Relaxed structures from a DFT study of an adatom of P on free-standing monolayer 2H-MoSe2

They can include metastable forms and reference structures, such as a clean host or a free molecule. Learned potentials proposed many of the starting structures, and made any amorphous part.

A slab (Mo36PSe72, net moment 3 μB), relaxed in HSE06:
109
Lattice="19.6876 0 0 -9.8438 17.05 0 0 0 19" pbc="T T F"
Se 9.844 1.894 6.149
Se 8.203 4.736 6.15
Se 11.485 4.736 6.149
Se 9.844 7.578 6.15
Se 13.126 7.578 6.15
Se -4.922 10.419 6.15
Se -1.64 10.419 6.15
Se 0 13.261 6.149
Se -1.641 16.102 6.15
Se 1.641 16.102 6.15
Se 0 1.893 6.155
Se 3.281 1.894 6.153
Se 6.562 1.894 6.15
Se 13.126 1.894 6.15
Se 16.407 1.894 6.152
Se -1.64 4.735 6.152
Se 1.641 4.735 6.152
Se 4.922 4.736 6.151
Se 14.767 4.735 6.15
Se -3.281 7.577 6.15
Se 0.001 7.577 6.151
Se 3.282 7.577 6.151
Se 6.563 7.578 6.15
Se 1.641 10.419 6.15
Se 4.923 10.419 6.151
Se 8.204 10.42 6.151
Se 11.485 10.42 6.151
Se -6.563 13.261 6.152
Se -3.282 13.261 6.15
Se 3.282 13.261 6.15
Se 6.564 13.261 6.152
Se 9.844 13.262 6.152
Se -8.204 16.103 6.154
Se -4.923 16.103 6.151
Se 4.923 16.103 6.151
Se 8.204 16.103 6.154
Mo 0 0 7.806
Mo 3.282 0 7.803
Mo 6.563 0 7.8
Mo 9.844 0 7.799
Mo 13.125 0 7.8
Mo 16.406 0 7.803
Mo -1.641 2.841 7.803
Mo 1.641 2.841 7.803
Mo 4.922 2.841 7.801
Mo 8.204 2.841 7.799
Mo 11.485 2.841 7.799
Mo 14.766 2.841 7.801
Mo -3.281 5.683 7.801
Mo 0 5.683 7.802
Mo 3.282 5.683 7.802
Mo 6.563 5.683 7.8
Mo 9.844 5.683 7.799
Mo 13.125 5.683 7.799
Mo -4.921 8.525 7.8
Mo -1.64 8.525 7.8
Mo 1.641 8.525 7.801
Mo 4.922 8.525 7.801
Mo 8.203 8.525 7.8
Mo 11.485 8.525 7.8
Mo -6.562 11.366 7.801
Mo -3.281 11.366 7.8
Mo 0 11.366 7.8
Mo 3.282 11.366 7.8
Mo 6.563 11.366 7.801
Mo 9.844 11.366 7.801
Mo -8.203 14.208 7.803
Mo -4.922 14.208 7.801
Mo -1.64 14.208 7.799
Mo 1.641 14.208 7.8
Mo 4.922 14.208 7.801
Mo 8.204 14.208 7.803
Se 9.844 1.894 9.449
Se 8.204 4.736 9.45
Se 11.485 4.736 9.449
Se 9.844 7.577 9.45
Se 13.126 7.577 9.45
Se -4.921 10.419 9.45
Se -1.64 10.419 9.45
Se -3.281 13.261 9.45
Se 0 13.261 9.449
Se -1.64 16.102 9.45
Se 1.64 16.102 9.45
Se 0 1.895 9.454
Se 3.283 1.895 9.453
Se 6.564 1.894 9.45
Se 13.124 1.894 9.45
Se 16.405 1.895 9.452
Se -1.641 4.737 9.452
Se 1.641 4.737 9.452
Se 4.923 4.736 9.451
Se 14.765 4.736 9.45
Se -3.281 7.578 9.45
Se 0 7.578 9.451
Se 3.282 7.578 9.451
Se 6.563 7.577 9.45
Se 1.641 10.419 9.45
Se 4.922 10.419 9.451
Se 8.203 10.418 9.451
Se 11.485 10.418 9.451
Se -6.561 13.26 9.452
Se 3.281 13.261 9.45
Se 6.562 13.26 9.452
Se 9.844 13.259 9.453
Se -8.201 16.102 9.454
Se -4.92 16.102 9.452
Se 4.921 16.102 9.452
Se 8.202 16.102 9.454
P -9.842 17.046 12.851

A slab (Mo36PSe72, charge +2, net moment 1 μB), relaxed in HSE06:
109
Lattice="19.6876 0 0 -9.8438 17.05 0 0 0 19" pbc="T T F"
Se -0.008 1.897 6.773
Se 3.291 1.896 6.772
Se 6.563 1.893 6.764
Se 9.843 1.896 6.753
Se 13.127 1.896 6.752
Se 16.406 1.893 6.765
Se -1.64 4.736 6.759
Se 1.641 4.725 6.766
Se 4.923 4.737 6.759
Se 8.207 4.736 6.754
Se 11.484 4.733 6.75
Se 14.763 4.737 6.754
Se -3.282 7.575 6.753
Se -0.002 7.576 6.756
Se 3.284 7.575 6.755
Se 6.563 7.575 6.753
Se 9.843 7.578 6.753
Se 13.127 7.578 6.753
Se -4.924 10.419 6.757
Se -1.641 10.421 6.756
Se 1.641 10.417 6.753
Se 4.923 10.422 6.755
Se 8.207 10.418 6.758
Se 11.485 10.416 6.767
Se -6.563 13.255 6.771
Se -3.29 13.263 6.768
Se -0.003 13.264 6.754
Se 3.286 13.263 6.754
Se 6.571 13.264 6.769
Se 9.845 13.256 6.771
Se -8.203 16.101 6.838
Se -4.918 16.109 6.77
Se -1.638 16.106 6.76
Se 1.641 16.1 6.753
Se 4.92 16.106 6.76
Se 8.2 16.109 6.77
Mo 3.329 0.027 8.442
Mo 9.85 0.004 8.408
Mo 13.119 0.003 8.408
Mo 19.64 0.028 8.442
Mo 1.642 2.833 8.427
Mo 8.205 2.843 8.41
Mo 11.485 2.84 8.405
Mo 14.764 2.844 8.41
Mo 4.93 2.851 8.421
Mo 18.039 2.851 8.421
Mo -3.282 5.682 8.408
Mo 0.001 5.683 8.412
Mo 3.281 5.683 8.412
Mo 6.566 5.683 8.408
Mo 9.848 5.685 8.405
Mo 13.121 5.684 8.405
Mo -4.92 8.525 8.408
Mo -1.644 8.525 8.406
Mo 1.642 8.522 8.406
Mo 4.926 8.526 8.406
Mo 8.201 8.523 8.408
Mo 11.485 8.515 8.41
Mo -6.557 11.36 8.421
Mo -3.284 11.36 8.412
Mo 0.003 11.37 8.406
Mo 3.279 11.369 8.406
Mo 6.567 11.36 8.412
Mo 9.839 11.361 8.421
Mo 11.485 14.149 8.442
Mo -4.928 14.216 8.427
Mo -1.64 14.211 8.412
Mo 1.641 14.205 8.407
Mo 4.921 14.212 8.412
Mo 8.21 14.216 8.427
Mo -3.273 17.048 8.421
Mo 6.556 17.047 8.421
Se -8.203 16.1 10.01
Se -0.018 1.925 10.086
Se 3.3 1.925 10.086
Se 6.577 1.9 10.069
Se 9.847 1.898 10.061
Se 13.123 1.897 10.061
Se 16.393 1.9 10.069
Se -1.645 4.75 10.067
Se 1.641 4.741 10.068
Se 4.928 4.75 10.067
Se 8.21 4.739 10.059
Se 11.484 4.733 10.058
Se 14.76 4.74 10.059
Se -3.281 7.575 10.06
Se -0.002 7.581 10.06
Se 3.284 7.581 10.06
Se 6.563 7.576 10.06
Se 9.842 7.574 10.061
Se 13.128 7.573 10.06
Se -4.915 10.407 10.068
Se -1.635 10.419 10.06
Se 1.641 10.417 10.058
Se 4.918 10.419 10.06
Se 8.198 10.407 10.068
Se 11.485 10.401 10.067
Se -6.542 13.232 10.088
Se 9.825 13.233 10.088
Se -3.275 13.255 10.065
Se 0.002 13.261 10.061
Se 3.281 13.26 10.061
Se 6.557 13.255 10.065
Se -4.888 16.103 10.089
Se -1.624 16.104 10.065
Se 1.641 16.1 10.06
Se 4.906 16.104 10.066
Se 8.171 16.103 10.089
P -8.21 16.099 12.25

A slab (Mo36PSe72, charge -1), relaxed in r2SCAN+rVV10:
109
Lattice="19.822 0 0 -9.911 17.1663 0 0 0 19" pbc="T T F"
Se 0.001 1.907 6.815
Se 3.324 1.897 6.787
Se 6.613 1.902 6.819
Se 9.911 1.903 6.826
Se 13.21 1.902 6.818
Se 16.5 1.897 6.787
Se -1.652 4.79 6.787
Se 1.653 4.79 6.787
Se 4.953 4.766 6.815
Se 8.26 4.766 6.821
Se 11.563 4.766 6.82
Se 14.87 4.766 6.815
Se -3.301 7.637 6.818
Se 0.001 7.633 6.823
Se 3.302 7.637 6.819
Se 6.606 7.63 6.82
Se 9.911 7.629 6.822
Se 13.217 7.631 6.82
Se -4.951 10.493 6.826
Se -1.649 10.494 6.828
Se 1.65 10.494 6.828
Se 4.952 10.493 6.826
Se 8.257 10.492 6.82
Se 11.566 10.492 6.82
Se -6.599 13.35 6.819
Se 6.601 13.349 6.818
Se -3.299 13.352 6.829
Se 0 13.352 6.833
Se 3.3 13.352 6.828
Se 9.912 13.355 6.815
Se -8.24 16.201 6.787
Se -4.952 16.211 6.823
Se -1.649 16.209 6.829
Se 1.65 16.209 6.828
Se 4.953 16.211 6.823
Se 8.241 16.201 6.787
Mo 1.691 2.882 8.429
Mo 18.134 2.883 8.429
Mo 9.912 17.123 8.429
Mo 3.295 0.005 8.465
Mo 6.61 -0.001 8.481
Mo 13.213 -0.001 8.48
Mo 16.528 0.005 8.464
Mo 4.953 2.851 8.466
Mo 8.259 2.86 8.479
Mo 11.564 2.86 8.479
Mo 14.87 2.851 8.465
Mo -3.293 5.724 8.465
Mo 0.001 5.712 8.464
Mo 3.295 5.724 8.466
Mo 6.606 5.721 8.473
Mo 9.911 5.721 8.477
Mo 13.217 5.721 8.473
Mo -4.953 8.583 8.479
Mo -1.652 8.585 8.48
Mo 1.653 8.585 8.48
Mo 4.954 8.583 8.479
Mo 8.258 8.584 8.477
Mo 11.565 8.584 8.477
Mo -6.606 11.446 8.479
Mo -3.301 11.445 8.486
Mo 0 11.444 8.488
Mo 3.302 11.445 8.486
Mo 6.607 11.446 8.479
Mo 9.911 11.446 8.473
Mo -8.251 14.312 8.466
Mo -4.954 14.304 8.481
Mo -1.651 14.305 8.488
Mo 1.652 14.305 8.488
Mo 4.955 14.304 8.48
Mo 8.253 14.312 8.466
Mo 0.001 17.164 8.486
Se 0.001 1.907 10.117
Se 3.285 1.916 10.125
Se 6.6 1.909 10.134
Se 9.912 1.909 10.137
Se 13.223 1.909 10.133
Se 16.538 1.916 10.124
Se -1.649 4.748 10.124
Se 1.65 4.747 10.124
Se 4.947 4.763 10.123
Se 8.256 4.769 10.133
Se 11.567 4.769 10.133
Se 14.876 4.763 10.122
Se -3.3 7.622 10.133
Se 0.001 7.614 10.13
Se 3.302 7.622 10.134
Se 6.606 7.626 10.133
Se 9.912 7.629 10.132
Se 13.217 7.626 10.133
Se -4.957 10.49 10.137
Se -1.651 10.487 10.143
Se 1.652 10.487 10.143
Se 4.958 10.49 10.137
Se 8.262 10.493 10.133
Se 11.561 10.493 10.133
Se -6.612 13.357 10.134
Se -3.306 13.353 10.143
Se 0.001 13.351 10.145
Se 3.307 13.353 10.143
Se 6.613 13.357 10.133
Se 9.912 13.362 10.122
Se -8.276 16.225 10.124
Se -4.968 16.22 10.13
Se -1.654 16.214 10.143
Se 1.656 16.214 10.143
Se 4.969 16.22 10.13
Se 8.277 16.225 10.124
P 0.002 1.906 12.213

A slab (Mo36PSe72, charge -1, net moment 2 μB), relaxed in r2SCAN+rVV10:
109
Lattice="19.822 0 0 -9.911 17.1663 0 0 0 19" pbc="T T F"
Se 0 1.908 6.829
Se 3.319 1.905 6.778
Se 6.612 1.908 6.795
Se 9.911 1.909 6.796
Se 13.211 1.908 6.795
Se 16.504 1.905 6.778
Se -1.656 4.785 6.783
Se 1.657 4.786 6.784
Se 4.956 4.772 6.795
Se 8.26 4.77 6.793
Se 11.563 4.77 6.793
Se 14.866 4.772 6.794
Se -3.303 7.637 6.794
Se 0.001 7.632 6.8
Se 3.304 7.637 6.795
Se 6.608 7.632 6.794
Se 9.911 7.632 6.794
Se 13.215 7.632 6.793
Se -4.953 10.495 6.796
Se -1.651 10.493 6.798
Se 1.652 10.493 6.798
Se 4.954 10.494 6.797
Se 8.258 10.492 6.795
Se 11.565 10.493 6.795
Se -6.604 13.351 6.796
Se -3.302 13.354 6.798
Se 0.001 13.354 6.799
Se 3.303 13.353 6.799
Se 6.605 13.351 6.797
Se 9.911 13.355 6.799
Se -8.255 16.208 6.795
Se -4.957 16.215 6.801
Se -1.651 16.213 6.797
Se 1.653 16.213 6.797
Se 4.957 16.215 6.802
Se 8.256 16.208 6.794
Mo 1.703 2.883 8.434
Mo 4.956 2.859 8.448
Mo 8.261 2.865 8.449
Mo 11.562 2.865 8.449
Mo 14.867 2.859 8.447
Mo 18.12 2.882 8.434
Mo -3.303 5.731 8.447
Mo 0.001 5.718 8.449
Mo 3.304 5.731 8.448
Mo 6.61 5.725 8.448
Mo 9.911 5.724 8.448
Mo 13.213 5.725 8.447
Mo -4.956 8.586 8.45
Mo 8.259 8.584 8.449
Mo 11.564 8.585 8.448
Mo 9.912 11.444 8.45
Mo 3.301 0.011 8.452
Mo 6.61 0.002 8.452
Mo 9.912 0.001 8.452
Mo 13.213 0.003 8.452
Mo 16.523 0.011 8.453
Mo -1.652 8.587 8.452
Mo 1.653 8.586 8.453
Mo 4.957 8.586 8.451
Mo -6.606 11.445 8.451
Mo -3.302 11.446 8.453
Mo 0 11.446 8.454
Mo 3.303 11.446 8.454
Mo 6.606 11.445 8.451
Mo -8.252 14.304 8.452
Mo -4.954 14.305 8.453
Mo -1.652 14.308 8.454
Mo 1.653 14.308 8.454
Mo 4.955 14.305 8.454
Mo 8.253 14.304 8.453
Mo 9.911 17.128 8.459
Se 0 1.924 10.054
Se 3.307 1.914 10.112
Se 6.61 1.911 10.105
Se 9.912 1.911 10.105
Se 13.213 1.911 10.105
Se 16.516 1.915 10.112
Se -1.661 4.773 10.106
Se 1.662 4.773 10.107
Se 4.957 4.772 10.101
Se 8.26 4.771 10.104
Se 11.564 4.772 10.104
Se 14.865 4.772 10.101
Se -3.305 7.634 10.106
Se 0 7.628 10.105
Se 3.306 7.634 10.107
Se 6.609 7.631 10.105
Se 9.911 7.632 10.103
Se 13.214 7.63 10.104
Se -4.955 10.492 10.106
Se -1.652 10.492 10.109
Se 1.653 10.492 10.109
Se 4.956 10.492 10.107
Se 8.259 10.491 10.105
Se 11.564 10.491 10.105
Se -6.604 13.349 10.109
Se 6.605 13.349 10.109
Se -3.302 13.353 10.109
Se 0 13.355 10.109
Se 3.303 13.353 10.109
Se 9.911 13.351 10.105
Se -8.25 16.203 10.114
Se -4.957 16.218 10.105
Se -1.652 16.215 10.108
Se 1.653 16.215 10.108
Se 4.958 16.219 10.106
Se 8.251 16.203 10.115
P 0.011 1.817 12.222

A slab (Mo36PSe72, charge -1), relaxed in HSE06:
109
Lattice="19.6876 0 0 -9.8438 17.05 0 0 0 19" pbc="T T F"
Se 0 1.894 6.819
Se 3.3 1.884 6.797
Se 6.567 1.89 6.825
Se 9.844 1.89 6.831
Se 13.121 1.889 6.825
Se 16.389 1.884 6.797
Se 4.918 4.734 6.823
Se 8.203 4.734 6.827
Se 11.485 4.734 6.827
Se 14.77 4.734 6.822
Se -1.64 4.757 6.796
Se 1.641 4.757 6.797
Se -3.279 7.584 6.825
Se 0 7.58 6.829
Se 3.28 7.584 6.825
Se 6.561 7.578 6.827
Se 9.844 7.578 6.828
Se 13.128 7.578 6.827
Se -4.918 10.421 6.831
Se -1.639 10.422 6.832
Se 1.639 10.422 6.833
Se 4.919 10.421 6.831
Se 8.201 10.421 6.827
Se 11.487 10.421 6.827
Se -6.556 13.26 6.825
Se -3.278 13.261 6.832
Se 0 13.261 6.836
Se 3.278 13.261 6.833
Se 6.556 13.26 6.825
Se 9.844 13.265 6.822
Se -8.185 16.092 6.796
Se -4.92 16.101 6.829
Se -1.639 16.1 6.833
Se 1.639 16.1 6.833
Se 4.92 16.101 6.829
Se 8.185 16.092 6.796
Mo 1.674 2.861 8.432
Mo 18.014 2.861 8.433
Mo 9.844 17.011 8.432
Mo 3.273 0.005 8.466
Mo 6.564 -0.001 8.479
Mo 13.123 -0.001 8.478
Mo 16.415 0.004 8.465
Mo 4.919 2.833 8.466
Mo 8.202 2.84 8.477
Mo 11.485 2.84 8.477
Mo 14.769 2.832 8.466
Mo -3.272 5.685 8.466
Mo 0 5.674 8.465
Mo 3.272 5.685 8.466
Mo 6.561 5.682 8.473
Mo 9.844 5.682 8.476
Mo 13.127 5.682 8.472
Mo -4.92 8.525 8.477
Mo -1.641 8.527 8.478
Mo 1.641 8.527 8.478
Mo 4.921 8.525 8.477
Mo 8.202 8.526 8.476
Mo 11.486 8.525 8.476
Mo -6.562 11.368 8.477
Mo -3.279 11.368 8.482
Mo 0 11.367 8.484
Mo 3.279 11.368 8.482
Mo 6.562 11.368 8.477
Mo 9.844 11.368 8.472
Mo -8.197 14.215 8.466
Mo -4.92 14.207 8.478
Mo -1.64 14.208 8.484
Mo 1.641 14.208 8.484
Mo 4.921 14.207 8.479
Mo 8.197 14.215 8.466
Mo 0 17.047 8.482
Se 0.001 1.894 10.112
Se 3.262 1.903 10.119
Se 6.555 1.895 10.125
Se 9.844 1.895 10.128
Se 13.133 1.895 10.125
Se 16.426 1.903 10.118
Se -1.638 4.715 10.118
Se 1.638 4.715 10.118
Se 4.913 4.731 10.116
Se 8.2 4.736 10.124
Se 11.488 4.736 10.124
Se 14.775 4.731 10.115
Se -3.278 7.571 10.125
Se 0 7.564 10.121
Se 3.279 7.571 10.125
Se 6.561 7.575 10.124
Se 9.844 7.578 10.124
Se 13.127 7.575 10.124
Se -4.923 10.419 10.128
Se -1.64 10.416 10.133
Se 1.641 10.416 10.133
Se 4.923 10.419 10.128
Se 8.205 10.422 10.124
Se 11.483 10.422 10.124
Se -6.567 13.267 10.125
Se -3.283 13.262 10.132
Se 0 13.261 10.134
Se 3.284 13.262 10.133
Se 6.567 13.267 10.125
Se 9.844 13.271 10.115
Se -8.22 16.115 10.118
Se -4.934 16.109 10.122
Se -1.643 16.104 10.133
Se 1.643 16.104 10.133
Se 4.934 16.11 10.121
Se 8.221 16.116 10.118
P 0.003 1.891 12.204

A slab (Mo36PSe72, charge -2, net moment 1 μB), relaxed in r2SCAN+rVV10:
109
Lattice="19.822 0 0 -9.911 17.1663 0 0 0 19" pbc="T T F"
Se 0.002 1.925 6.784
Se 3.304 1.925 6.782
Se 6.602 1.904 6.809
Se 9.912 1.905 6.812
Se 13.216 1.905 6.812
Se 16.523 1.905 6.807
Se -1.649 4.774 6.81
Se 1.652 4.769 6.815
Se 4.954 4.773 6.811
Se 8.258 4.77 6.812
Se 11.563 4.768 6.813
Se 14.87 4.768 6.812
Se -3.301 7.631 6.817
Se 0.003 7.631 6.819
Se 3.303 7.632 6.819
Se 6.604 7.631 6.816
Se 9.91 7.631 6.811
Se 13.217 7.632 6.812
Se -4.949 10.489 6.809
Se -1.649 10.492 6.819
Se 1.652 10.49 6.823
Se 4.954 10.491 6.819
Se 8.254 10.491 6.81
Se 11.563 10.496 6.807
Se -6.591 13.344 6.783
Se 0.002 13.349 6.819
Se 9.896 13.343 6.781
Se -3.303 13.351 6.815
Se 3.304 13.35 6.819
Se 6.607 13.352 6.814
Se -8.259 16.213 6.815
Se -4.94 16.204 6.782
Se -1.648 16.209 6.81
Se 1.652 16.209 6.817
Se 4.954 16.208 6.811
Se 8.244 16.204 6.783
Mo 3.34 0.021 8.428
Mo 19.787 0.02 8.428
Mo 11.561 14.264 8.428
Mo 9.91 -0.001 8.468
Mo 13.217 -0.001 8.468
Mo 1.655 2.849 8.457
Mo -1.642 2.862 8.457
Mo 4.943 2.862 8.457
Mo 8.258 2.861 8.463
Mo 11.564 2.86 8.466
Mo 14.871 2.859 8.463
Mo -3.301 5.721 8.467
Mo -0.001 5.722 8.469
Mo 3.304 5.722 8.469
Mo 6.607 5.721 8.467
Mo 9.91 5.723 8.465
Mo 13.217 5.723 8.466
Mo -4.955 8.586 8.467
Mo -1.649 8.584 8.473
Mo 1.653 8.582 8.476
Mo 4.956 8.584 8.473
Mo 8.259 8.585 8.467
Mo 11.563 8.587 8.462
Mo -3.304 11.443 8.469
Mo 0 11.445 8.475
Mo 3.305 11.445 8.475
Mo 6.607 11.446 8.469
Mo -6.601 11.453 8.456
Mo 9.907 11.454 8.456
Mo -4.965 14.313 8.457
Mo -1.651 14.306 8.469
Mo 1.653 14.304 8.473
Mo 4.957 14.305 8.469
Mo 8.271 14.311 8.457
Mo -3.309 17.155 8.457
Mo 6.613 17.158 8.457
Se 0.003 1.889 10.116
Se 3.303 1.889 10.118
Se 6.598 1.902 10.11
Se 9.909 1.908 10.12
Se 13.219 1.908 10.12
Se 16.528 1.902 10.112
Se -1.649 4.762 10.121
Se 1.652 4.754 10.118
Se 4.954 4.761 10.121
Se 8.259 4.766 10.119
Se 11.563 4.769 10.119
Se 14.869 4.765 10.119
Se -3.305 7.629 10.123
Se 0.001 7.625 10.128
Se 3.305 7.627 10.128
Se 6.609 7.628 10.123
Se 9.914 7.632 10.119
Se 13.213 7.634 10.118
Se -4.96 10.496 10.121
Se -1.654 10.493 10.128
Se 1.652 10.49 10.129
Se 4.96 10.492 10.128
Se 8.265 10.497 10.119
Se 11.563 10.501 10.111
Se -6.622 13.363 10.115
Se -3.316 13.359 10.117
Se -0.002 13.353 10.128
Se 3.308 13.354 10.128
Se 6.62 13.359 10.118
Se 9.927 13.362 10.116
Se -8.26 16.212 10.115
Se -4.972 16.22 10.117
Se -1.658 16.215 10.121
Se 1.652 16.215 10.124
Se 4.964 16.214 10.12
Se 8.276 16.22 10.116
P -8.262 16.212 12.219

A slab (Mo36PSe72, charge -2, net moment 3 μB), relaxed in r2SCAN+rVV10:
109
Lattice="19.822 0 0 -9.911 17.1663 0 0 0 19" pbc="T T F"
Se -0.001 1.914 6.798
Se 3.31 1.925 6.778
Se 6.611 1.908 6.793
Se 9.915 1.907 6.789
Se 13.218 1.907 6.794
Se 16.521 1.906 6.797
Se -1.649 4.772 6.798
Se 1.653 4.767 6.799
Se 4.959 4.774 6.793
Se 8.263 4.77 6.789
Se 11.567 4.769 6.792
Se 14.87 4.769 6.793
Se -3.3 7.63 6.798
Se 0.002 7.63 6.797
Se 3.305 7.631 6.797
Se 6.609 7.631 6.793
Se 9.914 7.63 6.794
Se 13.218 7.63 6.793
Se -4.95 10.489 6.798
Se -1.649 10.49 6.797
Se 1.654 10.49 6.798
Se 4.957 10.491 6.795
Se 8.259 10.489 6.795
Se 11.565 10.491 6.797
Se -6.6 13.345 6.798
Se 0.003 13.35 6.796
Se 9.907 13.343 6.788
Se -3.303 13.351 6.799
Se 3.306 13.35 6.795
Se 6.612 13.353 6.802
Se -8.257 16.212 6.843
Se -4.935 16.206 6.777
Se -1.643 16.21 6.793
Se 1.655 16.211 6.792
Se 4.955 16.211 6.795
Se 8.251 16.21 6.787
Mo 3.367 0.034 8.43
Mo 9.918 0.002 8.445
Mo 4.954 2.865 8.443
Mo 8.266 2.864 8.442
Mo 11.563 2.861 8.444
Mo 14.87 2.863 8.447
Mo -3.304 5.722 8.449
Mo 3.305 5.722 8.448
Mo 6.615 5.724 8.445
Mo 9.912 5.72 8.444
Mo 13.219 5.723 8.446
Mo -4.955 8.581 8.449
Mo 4.96 8.585 8.448
Mo 8.259 8.581 8.446
Mo 11.568 8.583 8.447
Mo 3.308 11.445 8.449
Mo 6.607 11.44 8.449
Mo 9.909 11.444 8.449
Mo -1.649 14.304 8.448
Mo 1.656 14.306 8.448
Mo 4.953 14.305 8.449
Mo -3.3 17.16 8.443
Mo 3.303 17.164 8.446
Mo 6.608 17.162 8.449
Mo 19.772 0.011 8.454
Mo -1.654 2.866 8.451
Mo 1.664 2.858 8.451
Mo 0.005 5.725 8.451
Mo -1.647 8.585 8.451
Mo 1.652 8.583 8.45
Mo -6.603 11.437 8.451
Mo -3.297 11.444 8.451
Mo 0.001 11.442 8.45
Mo -4.951 14.315 8.45
Mo 8.271 14.311 8.453
Mo 11.55 14.254 8.455
Se -8.242 16.222 10.048
Se -0.004 1.919 10.108
Se 3.318 1.911 10.106
Se 6.613 1.909 10.093
Se 9.914 1.909 10.097
Se 13.216 1.908 10.097
Se 16.517 1.908 10.101
Se -1.651 4.773 10.104
Se 1.657 4.767 10.102
Se 4.962 4.771 10.098
Se 8.263 4.768 10.098
Se 11.565 4.768 10.097
Se 14.867 4.768 10.101
Se -3.301 7.629 10.102
Se 0.003 7.63 10.105
Se 3.307 7.63 10.101
Se 6.61 7.628 10.1
Se 9.913 7.627 10.097
Se 13.216 7.627 10.101
Se -4.95 10.486 10.104
Se -1.648 10.491 10.105
Se 1.655 10.491 10.102
Se 4.957 10.49 10.103
Se 8.259 10.486 10.102
Se 11.564 10.486 10.102
Se -6.598 13.34 10.108
Se 9.905 13.339 10.115
Se -3.301 13.354 10.102
Se 0.003 13.352 10.101
Se 3.305 13.351 10.103
Se 6.61 13.352 10.1
Se -4.944 16.22 10.107
Se -1.645 16.215 10.098
Se 1.653 16.213 10.1
Se 4.952 16.212 10.101
Se 8.247 16.211 10.116
P -8.285 16.188 12.223

A slab (Mo36PSe72, charge -2, net moment 1 μB), relaxed in r2SCAN+rVV10:
109
Lattice="19.822 0 0 -9.911 17.1663 0 0 0 19" pbc="T T F"
Se 0.002 1.922 6.78
Se 3.303 1.922 6.782
Se 6.603 1.902 6.802
Se 9.911 1.904 6.805
Se 13.217 1.903 6.805
Se 16.526 1.902 6.805
Se -1.648 4.77 6.806
Se 1.654 4.766 6.811
Se 4.954 4.771 6.804
Se 8.257 4.766 6.805
Se 11.565 4.767 6.806
Se 14.87 4.768 6.805
Se -3.299 7.629 6.81
Se 0.002 7.63 6.812
Se 3.303 7.628 6.812
Se 6.606 7.629 6.81
Se 9.911 7.631 6.805
Se 13.217 7.63 6.805
Se -4.95 10.49 6.806
Se -1.649 10.489 6.812
Se 1.654 10.489 6.815
Se 4.955 10.49 6.812
Se 8.256 10.489 6.804
Se 11.565 10.495 6.803
Se -6.592 13.342 6.78
Se 0.001 13.349 6.812
Se 3.304 13.348 6.812
Se 9.897 13.343 6.782
Se -3.303 13.35 6.809
Se 6.61 13.35 6.811
Se -8.258 16.211 6.814
Se -4.94 16.202 6.78
Se -1.649 16.206 6.805
Se 1.654 16.208 6.81
Se 4.955 16.208 6.805
Se 8.247 16.202 6.781
Mo 3.341 0.017 8.427
Mo 19.788 0.019 8.428
Mo 11.566 14.263 8.427
Mo 1.651 2.847 8.455
Mo -1.637 2.86 8.454
Mo 4.947 2.86 8.453
Mo 8.257 2.857 8.456
Mo 11.564 2.858 8.459
Mo 14.869 2.859 8.457
Mo -3.301 5.72 8.462
Mo 0.002 5.72 8.464
Mo 3.306 5.72 8.463
Mo 6.606 5.719 8.461
Mo 9.911 5.721 8.458
Mo 13.217 5.722 8.459
Mo -4.954 8.583 8.461
Mo -1.65 8.583 8.466
Mo 1.653 8.581 8.468
Mo 4.955 8.583 8.466
Mo 8.26 8.584 8.461
Mo 11.565 8.585 8.456
Mo -3.302 11.444 8.463
Mo 0.001 11.443 8.468
Mo 3.306 11.443 8.468
Mo 6.61 11.441 8.463
Mo -6.601 11.452 8.453
Mo 9.907 11.451 8.453
Mo -4.965 14.309 8.454
Mo -1.651 14.303 8.463
Mo 1.652 14.303 8.466
Mo 4.957 14.304 8.464
Mo 8.27 14.312 8.455
Mo -3.307 17.157 8.453
Mo 0 17.163 8.461
Mo 3.307 17.164 8.461
Mo 6.614 17.153 8.454
Se 0.003 1.889 10.116
Se 3.303 1.888 10.113
Se 6.601 1.901 10.107
Se 9.909 1.906 10.112
Se 13.218 1.906 10.113
Se 16.528 1.901 10.106
Se -1.649 4.761 10.116
Se 1.654 4.754 10.113
Se 4.955 4.761 10.115
Se 8.258 4.763 10.112
Se 11.564 4.767 10.112
Se 14.869 4.765 10.113
Se -3.303 7.627 10.117
Se 0.001 7.626 10.121
Se 3.305 7.625 10.121
Se 6.611 7.627 10.116
Se 9.914 7.631 10.112
Se 13.214 7.63 10.113
Se -4.958 10.495 10.115
Se -1.653 10.49 10.121
Se 1.654 10.489 10.121
Se 4.959 10.491 10.121
Se 8.265 10.493 10.116
Se 11.565 10.498 10.107
Se -6.621 13.359 10.115
Se -3.314 13.357 10.114
Se -0.001 13.352 10.121
Se 3.306 13.351 10.121
Se 6.621 13.356 10.113
Se 9.927 13.36 10.113
Se -8.257 16.211 10.116
Se -4.97 16.219 10.114
Se -1.658 16.212 10.114
Se 1.654 16.213 10.116
Se 4.963 16.213 10.116
Se 8.276 16.218 10.116
P -8.253 16.209 12.22
